Relaxed point defects in Pd9Zn3B (P21/c)

Each is one defect in a periodic cell, named by the atoms that it adds and removes. Nearby atoms may have rearranged, and its site needn't be the most stable one. Unless it was free, the lattice is the bulk crystal's, which may come from another functional.

One Zn vacancy (B8Pd72Zn23), relaxed in r2SCAN:
103
Lattice="-6.5434 0 -9.6981 6.8462 10.8952 -0.214 -13.0868 -21.7903 -19.3962" pbc="T T T"
Pd -14.815 -14.753 -28.216
Pd -17.388 -19.115 -27.468
Pd -13.061 -12.515 -26.994
Pd -15.152 -16.392 -25.927
Pd -10.9 -11.988 -25.433
Pd -10.48 -9.169 -25.006
Zn -12.934 -16.325 -24.352
Pd -12.938 -13.598 -24.352
B -9.521 -10.851 -24.437
B -9.531 -5.478 -24.443
Zn -12.875 -10.816 -24.313
Pd -15.515 -18.047 -23.506
Pd -14.974 -15.237 -23.267
Zn -10.765 -13.578 -22.793
Pd -10.694 -10.909 -22.723
Pd -13.224 -17.439 -22.06
Pd -13.217 -11.969 -22.043
Pd -12.806 -14.703 -21.715
Zn -8.407 -10.869 -21.163
Pd -8.368 -8.186 -21.16
Zn -8.464 -5.484 -21.218
Pd -11.068 -12.517 -20.469
Pd -10.605 -15.3 -20.172
Pd -10.587 -9.873 -20.153
Pd -6.271 -5.451 -19.642
Zn -6.255 -2.726 -19.604
B -9.661 -13.627 -19.495
B -9.674 -8.167 -19.543
Zn -13.054 -19.108 -19.372
Pd -8.767 -6.486 -18.852
Pd -8.738 -11.945 -18.819
Pd -8.285 -9.282 -18.5
Pd -8.28 -3.842 -18.513
Zn -10.948 -16.398 -17.869
Pd -10.879 -13.643 -17.802
Zn -10.914 -10.923 -17.823
Pd -10.889 -8.177 -17.836
Pd -6.537 -7.061 -17.331
Pd -6.528 -1.604 -17.303
Pd -6.091 -9.782 -16.954
Pd -6.105 -4.338 -16.98
Zn -8.546 -13.662 -16.21
Pd -8.574 -10.919 -16.226
Zn -8.554 -8.194 -16.205
Pd -8.607 -5.466 -16.247
Pd -4.381 -6.547 -15.773
Pd -4.346 -1.117 -15.74
Pd -3.886 -3.772 -15.441
Pd -3.886 1.685 -15.431
Pd -6.42 -8.117 -14.672
Zn -6.401 -5.43 -14.663
Pd -6.394 -2.721 -14.665
Zn -6.38 0.005 -14.664
B -9.796 -10.888 -14.542
Pd -8.882 -12.578 -13.872
Pd -8.904 -7.118 -13.87
Pd -8.436 -4.318 -13.556
Pd -8.403 -9.773 -13.549
Pd -4.225 -5.369 -13.086
Zn -4.232 -2.685 -13.109
Pd -4.162 0.023 -13.057
Zn -4.229 2.769 -13.108
Pd -6.674 -1.094 -12.359
Pd -6.709 -6.518 -12.349
Pd -6.163 -9.216 -12.088
Pd -6.27 -3.81 -11.995
Pd -1.908 -2.718 -11.501
Zn -1.863 0.022 -11.469
Pd -1.879 2.732 -11.49
Zn -1.877 5.49 -11.456
Pd -4.464 -7.124 -10.973
Pd -4.524 -1.627 -10.793
Pd -4.048 -4.438 -10.465
Pd -4.032 1.027 -10.451
Zn 0.305 8.149 -9.891
B -3.126 -2.736 -9.811
B -3.113 2.713 -9.798
Pd -6.543 -10.871 -9.714
Zn -6.497 -8.169 -9.75
Pd -6.522 -5.491 -9.709
Pd -2.201 -1.041 -9.137
Pd -2.2 4.402 -9.137
Pd -1.696 1.626 -8.809
Zn -4.379 -5.472 -8.128
Pd -4.334 -2.747 -8.105
Zn -4.387 -0.049 -8.135
Pd 0 3.805 -7.615
Pd 0.452 1.104 -7.259
Pd 0.43 6.541 -7.265
Zn -2.023 -2.734 -6.524
Pd -2.074 0.013 -6.539
Zn -2.052 2.698 -6.47
Pd 2.172 4.335 -6.052
Pd 2.644 7.142 -5.731
B 3.565 5.457 -5.068
Pd 0.129 2.74 -4.961
Pd -2.341 -1.664 -4.194
Pd -1.85 1.114 -3.851
Pd 2.357 5.477 -3.364
Pd 0.325 1.617 -2.311
Pd 4.632 8.205 -1.802
Pd 2.031 3.825 -1.09
Pd 6.84 10.886 -0.213
